Relaxed structures from a DFT study of the step O-H* + SiMe3Cl → O-SiMe3* + HCl on hydroxylated monoclinic HfO2(-111), with 2.3 terminal OH and 2.3 bridging OH per nm²

They can include metastable forms, forms that only their symmetry keeps from distorting, and reference structures, such as a clean host or a free molecule. Many lattices were held, and may come from another functional. Learned potentials proposed many of the starting structures, and made any amorphous part.

A slab (3 C, 20 H, 36 Hf, 78 O and 1 Si atoms), relaxed in r2SCAN+rVV10 with the first 45 atoms held:
138
Lattice="11.8704 0 0 -4.9449 11.0328 0 0 0 24" pbc="T T F"
H 5.751 0.775 4.754
H 0.148 4.439 4.75
H 6.411 8.122 4.751
O 6.536 0.742 5.306
O 0.933 4.409 5.303
O 7.196 8.091 5.304
H 7.313 2.317 5.539
H 1.708 5.995 5.537
H -3.897 9.674 5.537
O 7.827 3.063 5.944
O 2.221 6.74 5.943
O -3.384 10.418 5.944
O 10.59 0.437 6.467
O 4.985 4.115 6.467
O -0.62 7.793 6.467
O 4.18 0.523 6.641
O -1.425 4.201 6.641
O 4.84 7.878 6.641
Hf 9.5 2.307 7.013
Hf 3.895 5.984 7.013
Hf -1.71 9.662 7.013
O 1.743 1.992 7.059
O 8.008 5.67 7.058
O 2.403 9.348 7.057
Hf 6.26 0.164 7.235
Hf 3.756 2.563 7.218
Hf 0.655 3.841 7.234
Hf -1.849 6.241 7.217
Hf 6.92 7.519 7.234
Hf 4.416 9.918 7.217
O 8.253 0.694 7.278
O 2.648 4.372 7.278
O -2.957 8.05 7.277
Hf 0.508 0.409 7.537
Hf 6.774 4.087 7.537
Hf 1.168 7.764 7.537
O 5.817 2.116 7.938
O 0.213 5.793 7.937
O 6.478 9.47 7.937
O -0.556 2.245 8.128
O 5.71 5.923 8.128
O 0.104 9.6 8.128
O 8.502 3.201 8.478
O 2.897 6.879 8.478
O -2.708 10.556 8.478
O 3.701 2.768 9.186
O -1.906 6.449 9.186
O 4.359 10.12 9.186
O 6.613 0.15 9.533
O 1.006 3.829 9.532
O 7.272 7.505 9.536
O 0.206 0.298 9.687
O 6.473 3.976 9.688
O 0.865 7.654 9.687
Hf 5.492 1.978 10.044
Hf -0.116 5.658 10.044
Hf 6.149 9.336 10.049
Hf -0.269 2.279 10.289
Hf 5.998 5.956 10.291
Hf 0.393 9.635 10.292
O 4.224 0.414 10.363
O 9.624 1.684 10.425
O -1.382 4.091 10.362
O 4.019 5.361 10.422
O 4.887 7.767 10.375
O -1.584 9.038 10.431
Hf 8.511 3.493 10.5
Hf 2.905 7.172 10.5
Hf -2.698 10.85 10.5
Hf 8.361 0.116 10.739
Hf 2.755 3.797 10.732
Hf -2.852 7.473 10.74
O 1.77 1.798 11.096
O 8.037 5.475 11.101
O 2.428 9.15 11.101
O 7.237 1.948 11.256
O 1.63 5.628 11.251
O -3.97 9.306 11.251
O 4.551 3.011 11.593
O -1.064 6.683 11.597
O 5.206 10.369 11.594
O -0.272 2.548 12.317
O 5.986 6.19 12.325
O 0.391 9.907 12.32
O 8.796 3.53 12.665
O 3.191 7.2 12.663
O -2.412 10.89 12.668
O 2.426 3.659 12.828
O -3.196 7.33 12.846
O 3.086 11.009 12.837
Hf 1.469 1.689 13.245
Hf 7.737 5.354 13.252
Hf 2.122 9.038 13.256
O 5.593 1.396 13.494
Hf 7.588 1.927 13.549
O -0.01 5.07 13.49
Hf 1.982 5.604 13.548
O 6.242 8.743 13.453
Hf -3.616 9.29 13.543
Hf 4.493 3.213 13.558
Hf -1.116 6.891 13.562
Hf 5.148 10.563 13.568
O 0.238 0.1 13.715
Hf -1.262 3.472 13.778
O 6.509 3.772 13.766
Hf 4.998 7.15 13.764
O 0.902 7.447 13.751
Hf -0.602 10.823 13.786
O 9.663 1.578 14.131
O 4.056 5.25 14.149
O -1.536 8.916 14.093
O 3.26 1.668 14.315
O -2.345 5.334 14.32
O 3.914 9.003 14.316
O 0.411 2.704 14.844
O 6.681 6.402 14.85
O 1.073 10.067 14.843
H 0.929 3.456 15.243
H 1.594 10.819 15.241
H 7.201 7.124 15.26
O 7.324 1.311 15.472
O 1.701 4.998 15.473
O -3.891 8.904 15.491
H 8.124 1.248 16.003
H 2.495 4.956 16.014
H 11.046 0.399 16.086
H 5.2 9.888 16.336
H 2.095 0.626 16.564
C 5.983 10.551 16.731
Si -4.251 9.639 16.907
C -2.905 10.864 17.319
H -1.93 10.364 17.361
H 5.613 10.918 17.694
H 6.685 7.611 17.987
C 7.47 8.335 18.23
H 1.877 0.318 18.286
H -3.463 7.78 18.337
H 7.227 8.771 19.204

A slab (3 C, 20 H, 36 Hf, 78 O and 1 Si atoms), relaxed in rev-vdW-DF2 with the first 45 atoms held:
138
Lattice="11.8704 0 0 -4.9449 11.0328 0 0 0 24" pbc="T T F"
H 5.751 0.775 4.754
H 0.148 4.439 4.75
H 6.411 8.122 4.751
O 6.536 0.742 5.306
O 0.933 4.409 5.303
O 7.196 8.091 5.304
H 7.313 2.317 5.539
H 1.708 5.995 5.537
H -3.897 9.674 5.537
O 7.827 3.063 5.944
O 2.221 6.74 5.943
O -3.384 10.418 5.944
O 10.59 0.437 6.467
O 4.985 4.115 6.467
O -0.62 7.793 6.467
O 4.18 0.523 6.641
O -1.425 4.201 6.641
O 4.84 7.878 6.641
Hf 9.5 2.307 7.013
Hf 3.895 5.984 7.013
Hf -1.71 9.662 7.013
O 1.743 1.992 7.059
O 8.008 5.67 7.058
O 2.403 9.348 7.057
Hf 6.26 0.164 7.235
Hf 3.756 2.563 7.218
Hf 0.655 3.841 7.234
Hf -1.849 6.241 7.217
Hf 6.92 7.519 7.234
Hf 4.416 9.918 7.217
O 8.253 0.694 7.278
O 2.648 4.372 7.278
O -2.957 8.05 7.277
Hf 0.508 0.409 7.537
Hf 6.774 4.087 7.537
Hf 1.168 7.764 7.537
O 5.817 2.116 7.938
O 0.213 5.793 7.937
O 6.478 9.47 7.937
O -0.556 2.245 8.128
O 5.71 5.923 8.128
O 0.104 9.6 8.128
O 8.502 3.201 8.478
O 2.897 6.879 8.478
O -2.708 10.556 8.478
O 3.695 2.766 9.199
O -1.911 6.449 9.199
O 4.353 10.118 9.198
O 6.615 0.151 9.546
O 1.009 3.83 9.546
O 7.275 7.505 9.549
O 0.206 0.295 9.702
O 6.473 3.972 9.703
O 0.865 7.649 9.703
Hf 5.491 1.977 10.058
Hf -0.117 5.657 10.058
Hf 6.15 9.334 10.06
Hf -0.267 2.279 10.313
Hf 5.999 5.955 10.316
Hf 0.395 9.635 10.316
O 4.221 0.412 10.385
O 9.622 1.679 10.438
O -1.386 4.09 10.383
O 4.017 5.355 10.436
O 4.883 7.765 10.395
O -1.585 9.033 10.445
Hf 8.505 3.487 10.518
Hf 2.898 7.165 10.518
Hf -2.705 10.843 10.519
Hf 8.358 0.111 10.768
Hf 2.752 3.791 10.765
Hf -2.855 7.468 10.772
O 1.767 1.795 11.128
O 8.034 5.472 11.134
O 2.426 9.148 11.132
O 7.231 1.941 11.292
O 1.625 5.62 11.289
O -3.976 9.299 11.286
O 4.555 3.006 11.628
O -1.06 6.678 11.632
O 5.211 10.367 11.624
O -0.284 2.535 12.356
O 5.974 6.178 12.363
O 0.381 9.896 12.358
O 8.797 3.523 12.7
O 3.192 7.195 12.698
O -2.415 10.882 12.705
O 2.424 3.649 12.874
O -3.198 7.321 12.892
O 3.084 11 12.879
Hf 1.466 1.679 13.293
Hf 7.735 5.345 13.298
Hf 2.121 9.03 13.303
O 5.592 1.384 13.534
O -0.011 5.057 13.532
O 6.24 8.731 13.487
Hf 7.588 1.921 13.604
Hf 4.489 3.2 13.605
Hf 1.981 5.598 13.603
Hf -1.12 6.877 13.61
Hf -3.619 9.283 13.605
Hf 5.145 10.55 13.606
O 0.233 0.092 13.785
Hf -1.265 3.457 13.84
O 6.506 3.764 13.827
Hf 4.995 7.137 13.824
O 0.899 7.44 13.811
Hf -0.605 10.809 13.845
O 9.657 1.566 14.2
O 4.05 5.24 14.217
O -1.54 8.906 14.161
O 3.257 1.655 14.382
O -2.348 5.322 14.387
O 3.914 8.995 14.384
O 0.413 2.696 14.907
O 6.684 6.396 14.912
O 1.076 10.059 14.904
H 0.936 3.465 15.309
H 7.209 7.134 15.321
H 1.6 10.827 15.308
O 7.305 1.295 15.537
O 1.686 4.978 15.537
O -3.909 8.881 15.556
H 8.104 1.243 16.089
H 2.482 4.936 16.093
H 11.059 0.388 16.238
H 5.197 9.885 16.534
H 2.158 0.587 16.677
C 6.013 10.539 16.898
Si -4.223 9.6 17.012
H -1.865 10.286 17.44
C -2.84 10.804 17.42
H 5.695 10.917 17.885
H 6.714 7.54 18.072
C 7.518 8.256 18.313
H 1.956 0.24 18.407
H -3.41 7.686 18.386
H 7.302 8.679 19.309

A slab (3 C, 20 H, 36 Hf, 78 O and 1 Si atoms), relaxed in PBEsol with the first 45 atoms held:
138
Lattice="11.8704 0 0 -4.9449 11.0328 0 0 0 24" pbc="T T F"
H 5.751 0.775 4.754
H 0.148 4.439 4.75
H 6.411 8.122 4.751
O 6.536 0.742 5.306
O 0.933 4.409 5.303
O 7.196 8.091 5.304
H 7.313 2.317 5.539
H 1.708 5.995 5.537
H -3.897 9.674 5.537
O 7.827 3.063 5.944
O 2.221 6.74 5.943
O -3.384 10.418 5.944
O 10.59 0.437 6.467
O 4.985 4.115 6.467
O -0.62 7.793 6.467
O 4.18 0.523 6.641
O -1.425 4.201 6.641
O 4.84 7.878 6.641
Hf 9.5 2.307 7.013
Hf 3.895 5.984 7.013
Hf -1.71 9.662 7.013
O 1.743 1.992 7.059
O 8.008 5.67 7.058
O 2.403 9.348 7.057
Hf 6.26 0.164 7.235
Hf 3.756 2.563 7.218
Hf 0.655 3.841 7.234
Hf -1.849 6.241 7.217
Hf 6.92 7.519 7.234
Hf 4.416 9.918 7.217
O 8.253 0.694 7.278
O 2.648 4.372 7.278
O -2.957 8.05 7.277
Hf 0.508 0.409 7.537
Hf 6.774 4.087 7.537
Hf 1.168 7.764 7.537
O 5.817 2.116 7.938
O 0.213 5.793 7.937
O 6.478 9.47 7.937
O -0.556 2.245 8.128
O 5.71 5.923 8.128
O 0.104 9.6 8.128
O 8.502 3.201 8.478
O 2.897 6.879 8.478
O -2.708 10.556 8.478
O 3.702 2.771 9.186
O -1.905 6.454 9.186
O 4.36 10.124 9.186
O 6.613 0.155 9.534
O 1.006 3.833 9.534
O 7.272 7.508 9.538
O 0.209 0.299 9.686
O 6.477 3.976 9.687
O 0.869 7.654 9.686
Hf 5.491 1.975 10.039
Hf -0.118 5.655 10.039
Hf 6.15 9.332 10.044
Hf -0.265 2.283 10.291
Hf 6.001 5.959 10.293
Hf 0.397 9.639 10.292
O 4.221 0.414 10.357
O 9.626 1.688 10.432
O -1.385 4.092 10.354
O 4.02 5.365 10.429
O 4.883 7.767 10.367
O -1.582 9.042 10.438
Hf 8.508 3.494 10.503
Hf 2.9 7.173 10.503
Hf -2.703 10.85 10.505
Hf 8.364 0.12 10.742
Hf 2.756 3.801 10.736
Hf -2.851 7.479 10.747
O 1.764 1.8 11.101
O 8.033 5.478 11.108
O 2.423 9.152 11.105
O 7.236 1.947 11.262
O 1.628 5.626 11.258
O -3.971 9.305 11.256
O 4.553 3.008 11.59
O -1.064 6.679 11.595
O 5.208 10.366 11.591
O -0.276 2.558 12.319
O 5.983 6.198 12.326
O 0.391 9.92 12.319
O 8.795 3.533 12.668
O 3.19 7.204 12.665
O -2.418 10.893 12.675
O 2.433 3.662 12.826
O -3.193 7.335 12.849
O 3.093 11.012 12.834
Hf 1.465 1.693 13.254
Hf 7.736 5.357 13.258
Hf 2.117 9.043 13.263
O 5.595 1.407 13.502
Hf 7.592 1.933 13.541
O -0.008 5.079 13.502
Hf 1.985 5.61 13.54
O 6.243 8.75 13.46
Hf 4.491 3.212 13.554
Hf -1.119 6.889 13.56
Hf -3.612 9.294 13.554
Hf 5.147 10.56 13.565
O 0.237 0.101 13.734
Hf -1.256 3.472 13.789
O 6.509 3.774 13.778
Hf 5 7.151 13.771
O 0.902 7.449 13.761
Hf -0.596 10.824 13.792
O 9.658 1.582 14.148
O -1.534 8.92 14.097
O 4.051 5.255 14.162
O 3.263 1.672 14.315
O -2.342 5.337 14.318
O 3.917 9.007 14.316
O 0.422 2.725 14.838
O 6.689 6.421 14.847
O 1.083 10.088 14.835
H 0.958 3.522 15.215
H 7.212 7.185 15.228
H 1.621 10.884 15.212
O 7.316 1.239 15.452
O 1.698 4.923 15.453
O -3.896 8.846 15.496
H 8.139 1.15 15.963
H 2.519 4.851 15.968
H 11.047 0.342 16.098
H 5.177 9.825 16.343
H 2.106 0.557 16.635
C 5.968 10.488 16.749
Si -4.268 9.567 16.935
C -2.922 10.784 17.388
H -1.945 10.276 17.464
H 5.594 10.862 17.718
H 6.668 7.499 17.975
C 7.442 8.24 18.242
H 1.821 0.235 18.36
H 8.395 7.697 18.368
H 7.169 8.674 19.219
